Relaxed surfaces of Na2Si6O13 (Aea2)

Miller indices refer to the conventional cell with roughly a = 6.7 Å, b = 35.9 Å, c = 5.0 Å. A slab's termination, or an adsorbate's site, needn't be the most stable one. Unless it was free, the lattice is the bulk crystal's, which may come from another functional.

A (011) slab (12 Na, 78 O and 36 Si atoms), relaxed in r2SCAN with the first 68 atoms held:
126
Lattice="6.6887 0 0 0 18.1248 0 0 0 31.2348" pbc="T T F"
O 0 16.771 11.704
O 4.592 5.644 11.767
Si 0.776 15.369 11.789
O 0.234 1.217 12.016
O 6.333 3.767 12.245
Si 5.912 18.098 12.166
O 1.247 9.679 12.324
Si 0.793 2.661 12.448
O 0.388 6.37 12.495
Si 5.93 5.288 12.651
Na 2.658 6.654 12.679
O 3.732 8.783 12.828
O 5.43 12.276 12.819
Na 6.002 8.46 12.928
Si 2.585 9.782 13.272
O 2.989 11.357 13.294
O 1.261 15.074 13.299
O 5.428 17.973 13.7
Si 4.137 12.366 13.789
O 3.578 13.873 13.765
O 1.259 2.671 13.996
O 5.441 5.305 14.224
Si 2.568 15.029 14.247
O 3.344 16.432 14.161
O 3.111 0.877 14.474
Si 4.121 17.759 14.624
O 3.7 3.427 14.702
O 2.097 9.34 14.782
Si 2.551 2.321 14.905
O 2.957 6.031 14.952
Si 4.103 4.949 15.108
Na 0.687 6.315 15.136
O 6.301 8.444 15.285
O 4.603 11.937 15.276
Na 4.031 8.121 15.385
Si 0.759 9.443 15.729
O 0.355 11.017 15.751
O 2.083 14.735 15.756
Si 5.896 12.027 16.246
O 6.455 13.534 16.222
O 4.605 17.633 16.157
O 2.085 2.332 16.453
O 0 16.092 16.618
O 4.592 4.965 16.682
Si 0.776 14.69 16.704
O 0.234 0.538 16.931
Si 5.912 17.419 17.081
O 6.333 3.088 17.159
O 1.247 9 17.239
Si 0.793 1.982 17.362
O 0.388 5.691 17.409
Si 5.93 4.609 17.565
Na 2.658 5.975 17.593
O 3.732 8.104 17.742
O 5.43 11.597 17.733
Na 6.002 7.781 17.843
Si 2.585 9.103 18.186
O 2.989 10.678 18.208
O 1.261 14.395 18.214
O 5.428 17.294 18.614
Si 4.137 11.687 18.703
O 3.578 13.194 18.68
O 1.259 1.992 18.91
O 5.441 4.626 19.139
O 3.344 15.753 19.075
Si 2.568 14.35 19.161
O 3.111 0.198 19.388
Si 4.121 17.08 19.538
O 1.011 10.924 7.493
Na 5.801 10.019 8.058
O 3.723 11.629 8.206
Si 2.047 11.267 8.576
O 3.777 14.574 8.804
O 3.417 17.201 9.147
Si 3.599 12.947 9.189
O 5.263 6.433 9.283
O 2.001 12.791 9.332
Si 4.505 0.404 9.52
O 3.28 1.616 9.551
Si 3.061 15.757 9.574
O 3.709 4.27 9.714
O 2.117 10.189 9.849
Na 0.552 6.962 10.106
Si 3.037 2.991 10.249
Si 4.102 5.9 10.18
O 2.764 6.736 10.305
O 6.302 9.154 10.293
O 4.556 12.771 10.443
Na 3.996 8.714 10.479
Si 0.764 10.094 10.813
O 0.241 11.641 10.838
O 2.092 15.453 10.768
O 4.638 0.164 11.182
O 6.507 14.208 11.269
Si 5.891 12.711 11.353
O 2.068 3.036 11.48
O 0.35 10.548 19.38
O 3.567 2.817 19.671
Si 2.515 1.625 19.848
O 2.1 8.714 19.754
O 3.079 5.479 19.914
Na 0.808 5.883 20.033
O 6.326 7.863 20.005
Si 4.115 4.302 20.062
Si 0.552 9.128 20.233
O 4.673 11.289 20.196
Na 4.1 7.518 20.318
Si 6.246 11.227 20.657
O 2.073 14.111 20.667
O 6.126 2.108 20.806
O 4.628 16.922 21.052
O 6.651 12.682 21.16
O 1.958 1.525 21.39
O 0.041 9.956 21.617
O 6.604 15.272 21.646
O 4.636 4.083 21.653
O 0.577 4.553 21.729
Si 0.846 13.934 21.717
Si 6.159 3.45 21.829
Si 0.387 1.287 21.862
Si 5.788 16.591 22.142
O 0.142 17.861 22.09
Na 2.406 3.696 22.653
O 0.021 2.383 23.061
O 1.358 13.679 23.204
O 5.189 16.405 23.604

A (102) slab (20 Na, 130 O and 60 Si atoms), relaxed in r2SCAN with the first 82 atoms held:
210
Lattice="14.2677 0 0 -7.1339 17.9542 0 0 0 26.3716" pbc="T T F"
O -1.154 10.195 11.141
O 4.231 11.014 11.127
Na 6.31 9.889 11.171
O 11.4 4.3 11.257
O 5.987 5.146 11.254
Si 6.433 6.709 11.295
O 4.297 16.491 11.345
O 5.253 7.759 11.41
O -3.7 11.014 11.422
Si -0.613 13.876 11.433
O -1.218 15.366 11.412
O 5.711 0 11.532
Si 6.535 1.378 11.522
O 3.492 4.3 11.544
O -1.813 12.808 11.501
O 5.478 2.589 11.574
Na -2.111 8.066 11.649
O -3.608 16.491 11.631
Si -2.124 11.246 11.823
Si 5.033 4.078 11.984
Si -2.054 16.576 12.062
O 1.095 6.941 12.29
O 9.978 7.759 12.304
Na 3.174 8.066 12.334
O 2.852 12.808 12.417
O 8.265 13.654 12.419
O 1.161 1.463 12.507
Si 3.298 11.246 12.458
O 9.914 2.589 12.574
Si 10.519 4.078 12.596
O 7.432 6.941 12.585
O 2.117 10.195 12.573
O 9.71 0 12.695
O 9.319 5.146 12.664
O 0.356 13.654 12.707
O 2.342 15.366 12.737
Si 3.4 16.576 12.685
O 7.524 1.463 12.793
Na 9.021 9.889 12.812
Si 9.008 6.709 12.986
Si 1.898 13.876 13.147
Si 9.078 1.378 13.224
Na 0.039 9.889 13.497
O 6.842 10.195 13.467
O -2.041 11.014 13.453
O 5.129 4.3 13.582
O -0.284 5.146 13.58
Si 0.162 6.709 13.621
O -1.018 7.759 13.736
O 4.297 11.014 13.748
O 6.778 15.366 13.737
O -1.974 16.491 13.67
Si 0.264 1.378 13.848
O 6.184 12.808 13.827
Si 7.383 13.876 13.758
O 13.708 0 13.858
O -0.793 2.589 13.9
O 11.488 4.3 13.87
Na 5.885 8.066 13.975
O 4.388 16.491 13.956
Si 5.872 11.246 14.149
Si -1.238 4.078 14.31
Si 5.942 16.576 14.387
O 9.091 6.941 14.616
O 3.707 7.759 14.629
Na -3.097 8.066 14.66
O -3.42 12.808 14.743
O 1.993 13.654 14.745
O 9.158 1.463 14.833
Si -2.974 11.246 14.784
O 3.643 2.589 14.9
Si 4.247 4.078 14.921
O 1.161 6.941 14.911
O 10.114 10.195 14.899
O 3.438 0 15.021
O 3.048 5.146 14.99
O 8.352 13.654 15.033
Si -2.871 16.576 15.01
O 1.253 1.463 15.119
Na 2.749 9.889 15.138
O -3.929 15.366 15.063
Si 2.737 6.709 15.312
O -0.525 1.577 7.731
Na 1.034 7.909 7.719
O 7.874 7.989 7.666
O 0.313 12.914 7.724
O -1 7.273 7.78
O 6.531 13.07 7.799
O 7.565 5.235 7.934
O 1.071 15.405 7.853
O 7.55 2.531 7.979
O 0.327 10.2 7.975
Na 6.951 10.706 7.962
O 8.567 0.108 8.064
O 5.445 6.872 8.075
Si 6.991 6.882 8.347
Na -2.086 9.463 8.333
Si 1.003 11.531 8.293
O -1.347 15.23 8.337
Si 1.969 16.605 8.303
O 6.026 0.019 8.363
Si 8.246 3.953 8.424
Si 0.037 14.302 8.499
Si 7.34 1.057 8.622
O 4.614 10.341 8.663
Si -1.976 16.659 8.657
O 11.958 5.134 8.839
O -3.835 10.754 8.761
O 3.605 4.237 8.868
Si 12.977 1.461 9.073
Si -1.733 6.694 9.054
Si 5.871 13.688 9.057
O 3.211 16.228 9.075
O -3.459 16.706 9.094
O 9.574 3.876 9.24
O 2.258 11.643 9.237
O 5.583 15.337 9.171
O 11.707 2.497 9.304
Na 4.085 8.058 9.271
O 5.09 17.951 9.287
Na 9.304 8.411 9.449
O 4.389 13.029 9.407
O -2.913 7.64 9.54
Si 3.987 11.469 9.534
Si 11.258 3.979 9.66
Si 4.729 16.512 9.786
O 1.819 7.705 9.917
O 7.384 6.866 9.976
Si 9.631 11.209 10.044
O 0.248 13.922 10.03
Si 2.679 4.068 10.125
O -4.908 12.852 10.094
O 7.458 1.279 10.185
O 2.096 2.539 10.258
O 1.395 5.063 10.317
O 8.274 10.398 10.314
O -5.544 15.316 10.32
O -0.663 6.637 10.366
O 6.752 13.495 10.432
Si -4.627 16.602 10.389
O -5.447 17.945 10.373
O -0.415 1.606 10.462
Si 0.945 6.575 10.637
Na 0.91 9.629 10.62
Si 8.282 13.787 10.792
Si 1.123 1.454 10.875
Si -4.373 13.877 15.415
Si 2.809 1.376 15.543
Na 8.056 9.665 15.471
O 7.598 5.07 15.553
O 0.6 10.306 15.708
O 5.934 11.031 15.786
O 7.262 0.048 15.92
O -1.163 4.219 15.933
Si 8.088 6.565 15.855
O 3.996 14.925 15.93
Na -0.476 8.344 16.038
O -1.957 11.04 16.044
O 0.519 15.426 15.998
O 6.039 16.505 16.019
Si 8.042 1.408 16.099
O 7.012 7.689 16.13
Si 1.1 13.936 16.101
O 5.155 4.325 16.221
O -0.066 12.854 16.263
O -1.898 16.437 16.267
O 7.151 2.689 16.353
Si -0.392 11.262 16.569
Si 6.72 4.253 16.707
Si 4.706 16.101 16.823
Si -0.331 16.623 16.769
O -2.42 7.316 16.91
Na 4.904 8.005 16.874
O 11.714 2.224 17.018
O 2.734 6.878 16.982
O 3.92 17.541 17.006
Si 10.648 1.081 17.058
O 9.229 6.554 17.132
O -4.445 13.529 17.094
O 2.753 1.46 17.172
Si 10.774 6.241 17.154
O 3.907 10.042 17.207
O 8.555 10.997 17.158
Si 5.07 11.113 17.181
Si 12.387 3.716 17.278
Si 3.748 14.005 17.278
O 9.155 1.41 17.354
O 4.576 12.65 17.396
O 2.165 13.74 17.362
O 11.108 4.733 17.527
Si 9.063 12.357 17.796
Si 1.419 6.647 17.881
Na 1.765 10.117 18.03
O 0.365 0.36 18.108
Si 1.437 1.435 18.113
O 6.965 4.926 18.094
O -0.338 10.869 18.107
O 0.571 7.892 18.204
O 4.515 15.21 18.192
O 1.163 5.18 18.326
O -0.079 16.737 18.291
O 6.183 10.868 18.373
O -0.942 3.664 18.538
Si 7.735 10.56 18.66
Na -1.31 9.09 18.804
Na 7.601 6.952 18.873
O 1.443 2.741 19.025
O 8.132 9.195 19.248
O 8.479 12.086 19.252
Si 0.454 4.031 19.453

A (142) slab (20 Na, 130 O and 60 Si atoms), relaxed in r2SCAN with the first 78 atoms held:
210
Lattice="14.2677 0 0 -5.4087 18.547 0 0 0 25.997" pbc="T T F"
O 7.157 12.071 10.908
O -1.108 4.075 10.982
O 0.671 8.533 11.04
Si 12.528 5.542 11.149
O -1.726 11.276 11.1
O 3.363 17.341 11.117
O 9.406 15.51 11.204
Si -0.284 2.739 11.317
O 4.611 11.35 11.386
O 4.021 14.721 11.423
O 2.657 6.883 11.499
Si 2.212 8.428 11.522
Na -2.782 14.432 11.53
O 1.476 15.584 11.49
O 12.926 1.58 11.672
Si 3.714 5.698 11.752
Si 6.187 11.226 11.833
Si 3.051 15.909 11.82
O -0.828 18.39 11.793
O 6.498 9.632 11.913
O 8.027 17.571 12.003
O 2.89 4.367 12.107
Si 7.698 8.581 12.114
O 5.531 18.462 12.072
O 8.61 2.903 12.293
O 10.428 12.431 12.295
Si 12.482 0.241 12.442
Si -2.659 11.385 12.447
Na 3.064 12.787 12.449
Si 8.473 16.069 12.435
O 7.093 7.134 12.467
O 3.095 1.831 12.64
O 0.705 2.975 12.57
O -1.66 6.028 12.685
O 11.163 9.862 12.799
O 7.292 15.081 12.81
Si 3.699 0.394 13.034
Si 2.259 3.166 12.966
O 4.703 6.099 12.961
O 2.308 9.044 13.014
Na 8.35 12.959 13.113
Na -0.072 14.844 13.118
O 6.889 4.658 13.233
O 0.886 12.655 13.16
O 8.667 9.116 13.292
Si 6.257 6.125 13.4
O 6.27 11.859 13.352
O -2.909 17.925 13.368
O 3.135 16.093 13.456
Si 7.713 3.322 13.569
O -1.66 11.933 13.638
O -2.25 15.305 13.675
O 9.472 16.167 13.742
O 10.653 7.467 13.75
Si 10.209 9.011 13.774
Na 5.214 15.015 13.781
O 6.655 2.163 13.923
O 12.578 0.427 14.045
Si 11.711 6.281 14.003
Si -0.084 11.809 14.084
Si -3.22 16.493 14.072
O 0.227 10.216 14.164
O 4.669 0.499 14.323
O 1.756 18.154 14.255
O 10.887 4.95 14.359
Si 1.426 9.165 14.366
O 2.338 3.487 14.544
O 4.157 13.014 14.547
Si 6.21 0.824 14.694
O 0.822 7.717 14.719
Si 5.337 11.968 14.699
Na -3.207 13.371 14.701
Si 2.202 16.652 14.687
O 8.701 3.558 14.821
O 11.091 2.414 14.891
O 6.337 6.611 14.936
O 4.891 10.445 15.051
O 1.021 15.664 15.061
O 5.5 8.593 6.814
O 10.625 1.165 7.486
O -0.06 3.093 7.465
O 6.627 17.277 7.496
Na 6.133 10.67 7.559
O 6.935 1.778 7.721
Si 5.751 7.477 7.816
O 4.989 6.115 8.013
Si 11.699 0.229 8.09
O 1.379 0.863 8.1
O 8.408 11.013 8.092
O 11.125 4.822 8.237
Na 1.323 10.269 8.275
Na -0.826 13.592 8.298
O 9.492 8.534 8.366
Si 9.601 10.12 8.425
Si 0.098 1.921 8.477
O 0.549 8.15 8.472
O 13.067 0.918 8.623
O 5.047 15.199 8.649
O 5.282 3.59 8.712
O 4.264 10.896 8.73
O -0.716 11.387 8.728
Si 6.134 16.286 8.704
O 2.83 4.625 8.811
O 6.959 7.673 8.854
O 9.769 14.278 8.943
Si -3.675 18.143 8.929
Si 6.086 2.21 8.982
Si 4.375 4.9 8.969
O 10.919 10.745 9.041
O 1.118 14.642 8.952
O -4.667 16.96 8.96
Na 3.25 13.953 9.112
O 8.988 6.141 9.281
Si 8.506 7.634 9.325
O 5 1.073 9.457
Si 10.152 5.006 9.467
O 7.44 15.718 9.522
O 5.591 17.826 9.535
Si -1.755 10.591 9.594
Si 9.068 15.5 9.579
O -2.354 17.953 9.726
Si -0.288 7.998 9.799
O -1.595 8.997 9.786
O 0.078 16.986 9.757
O 9.288 3.714 9.888
O 0.551 2.237 10.04
Na 9.092 12.456 9.951
Si 3.61 10.828 10.172
O 2.32 11.772 10.241
Si 0.467 15.426 10.169
Si -0.778 18.254 10.173
O 6.999 2.421 10.343
O -0.883 6.557 10.261
O 9.387 1.205 10.414
O 4.69 5.443 10.504
O 3.208 9.268 10.577
Si 8.56 2.557 10.67
Na 6.048 14.102 10.672
O -0.787 14.589 10.714
O 10.955 5.497 10.822
O 8.58 8.39 10.765
Na 0.323 12.466 10.788
Si 4.575 18.328 10.776
Si 11.628 0.88 15.247
Si 10.37 3.726 15.199
O 0.438 5.142 15.195
Na 2.186 13.743 15.226
O -1.616 6.715 15.26
O 10.219 9.547 15.329
O 8.903 13.2 15.324
Na 7.84 15.344 15.258
Si -0.032 6.654 15.543
O 4.939 18.523 15.495
O 2.352 9.702 15.561
O 0.029 12.368 15.632
Si 1.061 3.787 15.743
O -3.069 16.776 15.696
O 4.145 5.625 15.913
O 6.37 12.425 15.877
O 5.737 15.959 15.873
Si 3.552 4.167 15.957
Si 3.894 9.692 16.031
O 3.167 16.747 16.011
O 0.062 2.66 16.113
Si 5.271 6.845 16.127
O 4.714 3.116 16.217
O 4.365 8.166 16.157
O 6.299 1.034 16.299
Si 7.936 12.592 16.441
Si 4.762 17.108 16.392
O 0.898 0.271 16.522
O 12.541 0.884 16.564
Si 8.374 4.19 16.577
O 8.207 5.735 16.627
Si 9.224 9.666 16.631
O 9.948 3.845 16.787
O 8.395 10.996 16.757
Na -0.511 15.55 16.759
O 2.234 4.059 16.861
O 8.335 8.338 16.857
Si -3.509 17.627 17.023
Si -0.219 1.302 17.113
Si 5.862 2.365 17.092
O 0.225 6.873 17.142
O 7.181 3.315 17.223
Si -0.214 12.267 17.23
Na 5.472 14.093 17.249
O -1.484 11.129 17.39
O -2.084 18.531 17.438
O 6.112 6.837 17.496
O 3.683 10.486 17.481
Si 2.688 11.743 17.63
O 3.2 13.184 17.567
Si 7.786 7.008 17.734
Si -2.267 9.823 17.676
O 7.781 13.486 17.746
O 10.448 9.731 17.816
O 1.133 11.394 17.788
O -0.547 13.605 17.912
Si 4.761 0.095 18.047
O 4.762 17.444 17.957
O -1.436 8.553 18.078
O -3.969 16.712 18.19
Na 2.533 17.006 18.216
O 0.296 17.474 18.348
O 5.192 1.662 18.394
Na 9.328 14.823 18.488
O -0.364 1.501 18.639
Si -0.141 7.573 18.557
Na 11.923 0.164 18.705

A (142) slab (20 Na, 130 O and 60 Si atoms), relaxed in r2SCAN with the first 78 atoms held:
210
Lattice="14.2677 0 0 -5.4087 18.547 0 0 0 25.997" pbc="T T F"
O 7.157 12.071 10.908
O -1.108 4.075 10.982
O 0.671 8.533 11.04
Si 12.528 5.542 11.149
O -1.726 11.276 11.1
O 3.363 17.341 11.117
O 9.406 15.51 11.204
Si -0.284 2.739 11.317
O 4.611 11.35 11.386
O 4.021 14.721 11.423
O 2.657 6.883 11.499
Si 2.212 8.428 11.522
Na -2.782 14.432 11.53
O 1.476 15.584 11.49
O 12.926 1.58 11.672
Si 3.714 5.698 11.752
Si 6.187 11.226 11.833
Si 3.051 15.909 11.82
O -0.828 18.39 11.793
O 6.498 9.632 11.913
O 8.027 17.571 12.003
O 2.89 4.367 12.107
Si 7.698 8.581 12.114
O 5.531 18.462 12.072
O 8.61 2.903 12.293
O 10.428 12.431 12.295
Si 12.482 0.241 12.442
Si -2.659 11.385 12.447
Na 3.064 12.787 12.449
Si 8.473 16.069 12.435
O 7.093 7.134 12.467
O 3.095 1.831 12.64
O 0.705 2.975 12.57
O -1.66 6.028 12.685
O 11.163 9.862 12.799
O 7.292 15.081 12.81
Si 3.699 0.394 13.034
Si 2.259 3.166 12.966
O 4.703 6.099 12.961
O 2.308 9.044 13.014
Na 8.35 12.959 13.113
Na -0.072 14.844 13.118
O 6.889 4.658 13.233
O 0.886 12.655 13.16
O 8.667 9.116 13.292
Si 6.257 6.125 13.4
O 6.27 11.859 13.352
O -2.909 17.925 13.368
O 3.135 16.093 13.456
Si 7.713 3.322 13.569
O -1.66 11.933 13.638
O -2.25 15.305 13.675
O 9.472 16.167 13.742
O 10.653 7.467 13.75
Si 10.209 9.011 13.774
Na 5.214 15.015 13.781
O 6.655 2.163 13.923
O 12.578 0.427 14.045
Si 11.711 6.281 14.003
Si -0.084 11.809 14.084
Si -3.22 16.493 14.072
O 0.227 10.216 14.164
O 4.669 0.499 14.323
O 1.756 18.154 14.255
O 10.887 4.95 14.359
Si 1.426 9.165 14.366
O 2.338 3.487 14.544
O 4.157 13.014 14.547
Si 6.21 0.824 14.694
O 0.822 7.717 14.719
Si 5.337 11.968 14.699
Na -3.207 13.371 14.701
Si 2.202 16.652 14.687
O 8.701 3.558 14.821
O 11.091 2.414 14.891
O 6.337 6.611 14.936
O 4.891 10.445 15.051
O 1.021 15.664 15.061
O 5.51 8.58 6.783
O 10.633 1.142 7.475
O -0.067 3.072 7.456
Na 6.143 10.655 7.539
O 6.632 17.259 7.495
O 6.935 1.744 7.725
Si 5.751 7.48 7.805
O 4.994 6.117 8.014
Si 11.707 0.212 8.089
O 1.382 0.856 8.104
O 8.412 10.99 8.084
O 11.099 4.896 8.225
Na 1.32 10.274 8.274
Na -0.844 13.595 8.305
O 9.498 8.513 8.372
Si 9.605 10.1 8.424
Si 0.094 1.907 8.478
O 0.549 8.153 8.473
O 13.074 0.892 8.635
O 5.306 3.598 8.71
O 4.29 10.871 8.73
O -0.719 11.386 8.729
O 5.05 15.184 8.652
Si 6.136 16.271 8.703
O 2.84 4.623 8.807
O 6.95 7.697 8.851
Si -3.672 18.133 8.928
Si 6.092 2.21 8.979
Si 4.384 4.898 8.967
O 10.918 10.734 9.042
O 9.78 14.269 8.95
O 1.109 14.642 8.952
O -4.66 16.947 8.955
Na 3.245 13.949 9.114
O 8.943 6.13 9.32
Si 8.492 7.634 9.332
O 4.995 1.086 9.467
Si 10.14 5.023 9.471
O 7.445 15.704 9.519
O 5.593 17.812 9.535
Si -1.756 10.588 9.596
Si 9.072 15.49 9.58
O -2.349 17.947 9.724
Si -0.289 7.997 9.8
O -1.595 8.994 9.791
O 0.087 16.996 9.757
O 9.317 3.702 9.885
Na 9.089 12.444 9.943
O 0.548 2.242 10.036
Si 3.619 10.822 10.166
O 2.333 11.774 10.213
Si 0.467 15.434 10.169
Si -0.776 18.26 10.173
O 7.014 2.423 10.333
O -0.879 6.554 10.261
O 9.395 1.201 10.412
O 4.69 5.44 10.505
O 3.208 9.268 10.58
Si 8.573 2.556 10.669
Na 6.046 14.097 10.673
O -0.79 14.598 10.711
O 10.955 5.506 10.821
O 8.578 8.4 10.764
Na 0.332 12.465 10.78
Si 4.579 18.323 10.774
Si 11.627 0.88 15.246
Si 10.37 3.726 15.2
O 0.439 5.143 15.197
Na 2.188 13.744 15.232
O -1.616 6.716 15.261
O 10.219 9.547 15.33
O 8.903 13.199 15.324
Na 7.84 15.345 15.258
Si -0.032 6.655 15.544
O 4.938 18.523 15.494
O 2.352 9.703 15.56
O 0.03 12.368 15.631
Si 1.061 3.787 15.744
O -3.07 16.776 15.696
O 4.144 5.623 15.912
O 6.369 12.425 15.877
O 5.736 15.959 15.875
Si 3.552 4.165 15.958
Si 3.894 9.691 16.031
O 3.166 16.748 16.012
O 0.06 2.661 16.114
Si 5.27 6.844 16.126
O 4.715 3.114 16.221
O 4.364 8.165 16.155
O 6.3 1.033 16.299
Si 7.935 12.593 16.442
Si 4.761 17.109 16.393
O 0.897 0.272 16.521
O 12.54 0.884 16.565
Si 8.374 4.189 16.58
O 8.207 5.734 16.633
Si 9.223 9.666 16.631
O 9.948 3.844 16.787
O 8.394 10.996 16.757
Na -0.508 15.55 16.763
O 2.234 4.057 16.862
O 8.334 8.338 16.855
Si -3.512 17.627 17.023
Si -0.22 1.302 17.113
Si 5.863 2.362 17.095
O 0.227 6.876 17.142
O 7.182 3.312 17.227
Si -0.216 12.265 17.229
Na 5.47 14.093 17.248
O -1.486 11.127 17.386
O -2.088 18.529 17.442
O 6.11 6.837 17.495
O 3.683 10.484 17.481
Si 2.686 11.74 17.628
O 3.197 13.181 17.563
Si 7.783 7.009 17.733
Si -2.27 9.822 17.675
O 7.779 13.486 17.746
O 10.446 9.731 17.818
O 1.131 11.391 17.788
O -0.549 13.602 17.913
O 4.761 17.447 17.957
Si 4.757 0.092 18.052
O -1.437 8.553 18.077
O -3.977 16.713 18.189
Na 2.532 17.014 18.216
O 0.294 17.471 18.348
O 5.192 1.659 18.397
Na 9.318 14.827 18.493
O -0.366 1.501 18.639
Si -0.13 7.587 18.554
Na 11.923 0.164 18.706

A (211) slab (16 Na, 104 O and 48 Si atoms), relaxed in r2SCAN with the first 68 atoms held:
168
Lattice="11.9663 0 0 2.0569 18.0077 0 0 0 26.6593" pbc="T T F"
O 1.45 3.548 11.205
O 9.573 9.456 11.269
Si 5.924 13.137 11.403
Si 8.963 13.132 11.474
O 12.878 15.751 11.514
O 3.914 4.369 11.555
Si 3.784 0.566 11.859
O 10.897 3.494 11.904
O 7.433 12.874 11.926
O 9.467 14.591 11.923
Si 6.842 0.559 11.958
Si 3.98 5.893 12.117
Na 10.054 7.258 12.073
O 9.898 12.009 12.145
Si 7.057 5.883 12.244
Na 4.071 9.075 12.213
O 7.443 4.308 12.35
Na 1.247 7.238 12.32
O 9.563 17.155 12.339
O 5.298 0.609 12.419
Na 7.23 9.056 12.46
Si 9.963 10.417 12.466
Si 13.04 10.407 12.593
O 4.914 12.82 12.625
O 7.671 1.715 12.708
O 5.494 6.079 12.726
O 1.46 11.947 12.94
O 11.477 10.14 13.039
Si 9.767 15.72 13.029
O 2.781 0.554 13.122
O 7.949 6.87 13.104
Si 12.825 15.712 13.128
O 1.966 9.299 13.292
Si 7.793 3.155 13.413
O 2.962 6.026 13.406
Si 10.833 3.149 13.485
O 11.281 15.592 13.577
O 11.336 1.638 13.704
O 8.945 10.087 13.72
O 1.688 14.454 13.692
O 13.489 17.048 13.721
O 11.442 6.813 13.846
O 9.302 3.334 13.97
O 5.459 9.242 14.033
Si 1.81 12.924 14.168
Si 4.85 12.918 14.239
O 11.767 4.156 14.32
O 8.764 15.538 14.279
Si 11.636 0.353 14.623
Si 2.729 0.345 14.723
O 6.783 3.28 14.669
O 3.319 12.66 14.69
O 5.353 14.377 14.688
Na 5.941 7.044 14.838
Si 11.832 5.68 14.882
O 5.784 11.795 14.91
Si 2.944 5.67 15.009
Na 11.924 8.862 14.978
O 3.33 4.094 15.115
Na 9.099 7.025 15.085
O 5.449 16.942 15.104
O 1.184 0.395 15.184
Na 3.116 8.843 15.225
Si 5.849 10.203 15.231
Si 8.927 10.193 15.358
O 12.766 12.606 15.39
O 3.557 1.502 15.473
O 1.38 5.865 15.491
O 6.421 3.537 6.262
Si 6.977 3.156 7.611
O 9.852 11.516 7.946
O 9.785 14.4 7.871
O 7.422 1.632 7.954
O 6.985 6.743 8.117
Si 8.898 15.676 8.285
O 9.835 17.002 8.413
O 7.406 15.723 8.524
Si 9.994 12.91 8.602
O 1.665 8.896 8.836
O 7.368 4.094 8.857
O 1.812 11.673 8.904
Si 7.82 0.502 9.018
O 2.966 3.97 9.116
Si 7.597 5.729 9.101
Na 2.484 6.216 9.119
O 9.296 5.756 9.189
O 11.538 13.169 9.244
Na 8.42 10.314 9.326
O 9.422 0.77 9.384
Si 13.071 12.995 9.379
O 11.395 4.102 9.473
Na 5.433 7.508 9.53
O 3.73 15.872 9.482
Na 11.384 8.982 9.601
Si 2.041 10.169 9.634
O 13.545 17.024 9.587
Si 10.756 5.546 9.672
Si 10.895 0.421 9.764
Si 5.156 10.64 9.899
O 8.978 13.02 9.877
O 1.966 14.175 9.875
O 5.529 12.171 10.146
O 11.788 1.62 10.235
O 3.608 10.29 10.185
O 6.967 0.707 10.345
O 11.555 6.694 10.328
O 6.174 9.555 10.385
Si 2.316 15.724 10.505
Si 3.028 3.416 10.57
O 7.128 6.137 10.626
Si 11.965 3.188 10.73
Si 4.733 15.909 10.755
O 3.473 1.865 10.932
O 13.031 10.341 10.945
O 5.739 14.652 10.929
O 3.609 7.023 11.049
O 5.612 17.236 10.992
O 3.42 15.815 11.779
O 9.499 11.705 15.597
O 10.614 0.391 15.829
O 3.923 6.619 15.816
O 7.341 9.933 15.795
Si 5.567 15.52 15.79
Si 8.651 15.484 15.948
O 10.832 5.806 16.147
O 9.753 9.052 16.076
Si 3.618 2.926 16.171
Si 6.707 2.821 16.274
O 7.272 1.312 16.431
O 7.038 15.47 16.4
O 7.523 6.389 16.51
O 1.488 9.537 16.471
O 4.747 10.027 16.459
O 9.193 14.101 16.509
O 9.475 16.74 16.527
O 5.108 3.046 16.763
O 4.163 15.447 16.807
Si 9.628 12.602 16.997
Si 12.772 12.813 16.987
O 7.621 3.788 17.127
O 2.244 2.837 17.231
O 1.684 14.274 17.164
Si 2.62 15.506 17.158
Si 10.794 0.178 17.406
O 11.245 12.875 17.402
Si 7.594 0.07 17.511
Si 0.692 2.709 17.549
O 11.701 3.904 17.637
O 13.857 16.838 17.573
Si 7.822 5.323 17.703
Na 7.702 8.323 17.718
Si 10.938 5.469 17.76
O 1.71 11.813 17.819
O 9.313 0.105 17.944
O 11.934 1.326 17.873
Na 5.065 6.296 17.888
Si 4.519 9.432 17.926
Si 1.575 10.139 17.928
O 8.95 11.8 18.145
O 9.406 5.283 18.185
Na 10.451 10.124 18.294
O 5.574 8.484 18.495
O 3.137 9.771 18.57
O 11.852 6.306 18.678
O 6.736 0.089 18.793
O 6.868 5.666 18.915
O 12.483 9.75 19.023
Na 12.615 7.809 19.909
